Relaxed structures: Fm-3m Ag(110) on I4/mmm OsAl2(110)

6 cells of Ag(110) on 4 of OsAl2(110), with [001] along [001]; the film is strained by +2.8% and +1.5% in the plane and −1.3% along its normal. The learned potential PET-MAD placed the film on the substrate, for up to three pairs of terminations. DFT then relaxed up to 6 Å on each side of the interface, with the rest of the substrate held and the rest of the film rigid, and the same atoms of each slab alone.

The interface (48 Ag, 80 Al and 40 Os atoms), relaxed in r2SCAN+rVV10:
168
Lattice="0 8.2849 0 -8.907 0 0 0 0 46.08" pbc="T T F"
Al -4.455 1.336 6.864
Al -0.002 1.336 6.864
Al -6.682 2.808 6.857
Al -2.228 2.808 6.857
Al -6.682 5.478 6.864
Al -2.229 5.478 6.864
Al -4.455 6.951 6.857
Al -0.001 6.951 6.857
Os -4.454 4.137 7.048
Os 0 4.137 7.048
Os -6.681 8.28 7.048
Os -2.227 8.28 7.048
Os -4.453 0.001 9.248
Os 0.001 0.001 9.248
Al -6.682 1.325 9.168
Al -2.229 1.325 9.168
Al -4.455 2.818 9.169
Al -0.001 2.818 9.169
Os -6.68 4.143 9.248
Os -2.226 4.143 9.248
Al -4.455 5.468 9.168
Al -0.002 5.468 9.168
Al -6.682 6.96 9.169
Al -2.228 6.96 9.169
Os -6.68 0 11.436
Os -2.227 0 11.436
Al -4.454 1.337 11.436
Al 0 1.337 11.436
Al -6.68 2.805 11.436
Al -2.227 2.805 11.436
Os -4.454 4.142 11.436
Os 0 4.142 11.436
Al -6.68 5.479 11.436
Al -2.227 5.479 11.436
Al -4.454 6.948 11.436
Al 0 6.948 11.436
Os -4.454 0 13.663
Os 0 0 13.663
Al -6.68 1.337 13.663
Al -2.227 1.337 13.663
Al -4.454 2.805 13.663
Al 0 2.805 13.663
Os -6.68 4.142 13.663
Os -2.227 4.142 13.663
Al -4.454 5.479 13.663
Al 0 5.479 13.663
Al -6.68 6.948 13.663
Al -2.227 6.948 13.663
Os -6.68 0 15.889
Os -2.227 0 15.889
Al -4.454 1.337 15.889
Al 0 1.337 15.889
Al -6.68 2.805 15.889
Al -2.227 2.805 15.889
Os -4.454 4.142 15.889
Os 0 4.142 15.889
Al -6.68 5.479 15.889
Al -2.227 5.479 15.889
Al -4.454 6.948 15.889
Al 0 6.948 15.889
Os -4.454 0 18.116
Os 0 0 18.116
Al -6.68 1.337 18.116
Al -2.227 1.337 18.116
Al -4.454 2.805 18.116
Al 0 2.805 18.116
Os -6.68 4.142 18.116
Os -2.227 4.142 18.116
Al -4.454 5.479 18.116
Al 0 5.479 18.116
Al -6.68 6.948 18.116
Al -2.227 6.948 18.116
Os -6.68 0 20.343
Os -2.227 0 20.343
Al -4.454 1.337 20.343
Al 0 1.337 20.343
Al -6.68 2.805 20.343
Al -2.227 2.805 20.343
Os -4.454 4.142 20.343
Os 0 4.142 20.343
Al -6.68 5.479 20.343
Al -2.227 5.479 20.343
Al -4.454 6.948 20.343
Al 0 6.948 20.343
Os -8.905 0 22.573
Os -4.456 0 22.56
Al -6.684 1.337 22.586
Al -2.223 1.336 22.567
Al -8.903 2.805 22.586
Al -4.457 2.806 22.568
Os -6.683 4.142 22.573
Os -2.224 4.142 22.559
Al -8.903 5.48 22.586
Al -4.457 5.478 22.568
Al -6.684 6.947 22.586
Al -2.223 6.949 22.567
Os -6.684 -0.001 24.814
Os -2.223 -0.001 24.776
Al -4.453 1.331 24.779
Al 0 1.338 24.829
Al -6.68 2.803 24.832
Al -2.227 2.81 24.777
Os -8.903 4.142 24.812
Os -4.458 4.142 24.778
Al -6.68 5.48 24.831
Al -2.227 5.473 24.777
Al 0 6.946 24.83
Al -4.453 6.952 24.78
Os -2.251 4.142 26.948
Os -4.428 -0.001 26.951
Os -0.026 -0.001 27.013
Al -2.223 1.374 27.019
Al -4.457 2.767 27.021
Os -6.657 4.142 27.015
Al -4.458 5.515 27.024
Al -2.223 6.908 27.017
Al -6.68 1.335 27.14
Al -0.001 2.804 27.134
Al -0.001 5.478 27.136
Al -6.68 6.947 27.138
Ag -4.83 4.134 29.317
Ag -1.887 8.278 29.311
Ag -7.848 4.133 29.44
Ag -7.775 8.273 29.446
Ag -1.818 4.128 29.545
Ag -4.903 8.272 29.542
Ag -0.39 2.009 30.797
Ag -6.327 2.11 30.797
Ag -3.361 2.058 30.767
Ag -6.328 6.151 30.799
Ag -3.358 6.203 30.765
Ag -0.393 6.252 30.795
Ag -7.851 4.13 32.22
Ag -4.821 4.13 32.181
Ag -7.779 8.271 32.222
Ag -1.9 8.273 32.179
Ag -1.864 4.129 32.258
Ag -4.86 8.271 32.257
Ag -0.395 2.037 33.635
Ag -6.331 2.08 33.635
Ag -3.363 2.057 33.627
Ag -6.331 6.178 33.636
Ag -3.362 6.201 33.626
Ag -0.394 6.221 33.634
Ag -7.816 4.129 35.064
Ag -4.847 4.129 35.064
Ag -1.878 4.129 35.064
Ag -7.816 8.271 35.064
Ag -4.847 8.271 35.064
Ag -1.878 8.271 35.064
Ag -6.327 2.058 36.458
Ag -3.358 2.058 36.458
Ag -0.389 2.058 36.458
Ag -6.327 6.2 36.458
Ag -3.358 6.2 36.458
Ag -0.389 6.2 36.458
Ag -7.813 4.129 37.952
Ag -4.844 4.129 37.952
Ag -1.875 4.129 37.952
Ag -7.813 8.271 37.952
Ag -4.844 8.271 37.952
Ag -1.875 8.271 37.952
Ag -6.332 2.057 39.225
Ag -3.363 2.057 39.225
Ag -0.394 2.057 39.225
Ag -6.332 6.2 39.225
Ag -3.363 6.2 39.225
Ag -0.394 6.2 39.225

The slab of I4/mmm OsAl2(110) alone (80 Al and 40 Os atoms), relaxed in r2SCAN+rVV10:
120
Lattice="0 8.2849 0 -8.907 0 0 0 0 33.6" pbc="T T F"
Al -6.682 2.808 6.647
Al -2.228 2.808 6.647
Al -4.455 6.951 6.647
Al -0.001 6.951 6.647
Al -4.455 1.336 6.654
Al -0.002 1.336 6.654
Al -6.682 5.478 6.654
Al -2.229 5.478 6.654
Os -4.454 4.137 6.838
Os 0 4.137 6.838
Os -6.681 8.28 6.838
Os -2.227 8.28 6.838
Os -4.453 0.001 9.038
Os 0.001 0.001 9.038
Al -6.682 1.325 8.958
Al -2.229 1.325 8.958
Al -4.455 2.818 8.959
Al -0.001 2.818 8.959
Os -6.68 4.143 9.038
Os -2.226 4.143 9.038
Al -4.455 5.468 8.958
Al -0.002 5.468 8.958
Al -6.682 6.96 8.959
Al -2.228 6.96 8.959
Os -6.68 0 11.226
Os -2.227 0 11.226
Al -4.454 1.337 11.226
Al 0 1.337 11.226
Al -6.68 2.805 11.226
Al -2.227 2.805 11.226
Os -4.454 4.142 11.226
Os 0 4.142 11.226
Al -6.68 5.479 11.226
Al -2.227 5.479 11.226
Al -4.454 6.948 11.226
Al 0 6.948 11.226
Os -4.454 0 13.453
Os 0 0 13.453
Al -6.68 1.337 13.453
Al -2.227 1.337 13.453
Al -4.454 2.805 13.453
Al 0 2.805 13.453
Os -6.68 4.142 13.453
Os -2.227 4.142 13.453
Al -4.454 5.479 13.453
Al 0 5.479 13.453
Al -6.68 6.948 13.453
Al -2.227 6.948 13.453
Os -6.68 0 15.679
Os -2.227 0 15.679
Al -4.454 1.337 15.679
Al 0 1.337 15.679
Al -6.68 2.805 15.679
Al -2.227 2.805 15.679
Os -4.454 4.142 15.679
Os 0 4.142 15.679
Al -6.68 5.479 15.679
Al -2.227 5.479 15.679
Al -4.454 6.948 15.679
Al 0 6.948 15.679
Os -4.454 0 17.906
Os 0 0 17.906
Al -6.68 1.337 17.906
Al -2.227 1.337 17.906
Al -4.454 2.805 17.906
Al 0 2.805 17.906
Os -6.68 4.142 17.906
Os -2.227 4.142 17.906
Al -4.454 5.479 17.906
Al 0 5.479 17.906
Al -6.68 6.948 17.906
Al -2.227 6.948 17.906
Os -6.68 0 20.133
Os -2.227 0 20.133
Al -4.454 1.337 20.133
Al 0 1.337 20.133
Al -6.68 2.805 20.133
Al -2.227 2.805 20.133
Os -4.454 4.142 20.133
Os 0 4.142 20.133
Al -6.68 5.479 20.133
Al -2.227 5.479 20.133
Al -4.454 6.948 20.133
Al 0 6.948 20.133
Os -4.453 0 22.359
Os 0 0 22.359
Al -6.68 1.338 22.362
Al -2.227 1.338 22.362
Al -4.453 2.805 22.362
Al 0 2.805 22.362
Os -6.68 4.142 22.359
Os -2.227 4.142 22.359
Al -4.453 5.48 22.362
Al 0 5.48 22.362
Al -6.68 6.947 22.362
Al -2.227 6.947 22.362
Os -6.68 0 24.564
Os -2.227 0 24.564
Al -4.453 1.333 24.593
Al 0 1.333 24.593
Al -6.68 2.809 24.593
Al -2.227 2.809 24.593
Os -4.453 4.142 24.564
Os 0 4.142 24.564
Al -6.68 5.476 24.593
Al -2.227 5.476 24.593
Al -4.453 6.951 24.593
Al 0 6.951 24.593
Os -4.453 0 26.735
Os 0.001 0 26.735
Os -6.68 4.142 26.735
Os -2.226 4.142 26.735
Al -6.68 1.351 26.862
Al -2.226 1.351 26.862
Al -4.453 2.791 26.862
Al 0.001 2.791 26.862
Al -4.453 5.493 26.862
Al 0.001 5.493 26.862
Al -6.68 6.934 26.862
Al -2.226 6.934 26.862

The strained slab of Fm-3m Ag(110) alone (48 Ag atoms), relaxed in r2SCAN+rVV10:
48
Lattice="0 8.2849 0 -8.907 0 0 0 0 23.04" pbc="T T F"
Ag -7.82 4.127 6.628
Ag -4.852 4.128 6.628
Ag -1.882 4.127 6.628
Ag -7.821 8.273 6.629
Ag -4.854 8.271 6.629
Ag -1.884 8.273 6.629
Ag -6.335 2.058 7.901
Ag -3.367 2.057 7.9
Ag -0.398 2.057 7.901
Ag -6.336 6.199 7.899
Ag -3.366 6.2 7.898
Ag -0.397 6.2 7.898
Ag -7.819 4.129 9.391
Ag -4.849 4.128 9.391
Ag -1.88 4.129 9.391
Ag -7.816 8.269 9.391
Ag -4.847 8.27 9.392
Ag -1.879 8.27 9.391
Ag -6.333 2.057 10.783
Ag -3.364 2.057 10.783
Ag -0.395 2.056 10.783
Ag -6.333 6.199 10.783
Ag -3.365 6.199 10.782
Ag -0.396 6.199 10.782
Ag -7.819 4.128 12.237
Ag -4.85 4.128 12.237
Ag -1.881 4.128 12.237
Ag -7.819 8.27 12.237
Ag -4.85 8.27 12.237
Ag -1.881 8.27 12.237
Ag -6.33 2.057 13.631
Ag -3.361 2.057 13.631
Ag -0.392 2.057 13.631
Ag -6.33 6.199 13.631
Ag -3.361 6.199 13.631
Ag -0.392 6.199 13.631
Ag -7.816 4.127 15.125
Ag -4.847 4.127 15.125
Ag -1.878 4.127 15.125
Ag -7.816 8.27 15.125
Ag -4.847 8.27 15.125
Ag -1.878 8.27 15.125
Ag -6.335 2.056 16.398
Ag -3.365 2.056 16.398
Ag -0.397 2.056 16.398
Ag -6.335 6.198 16.398
Ag -3.365 6.198 16.398
Ag -0.397 6.198 16.398
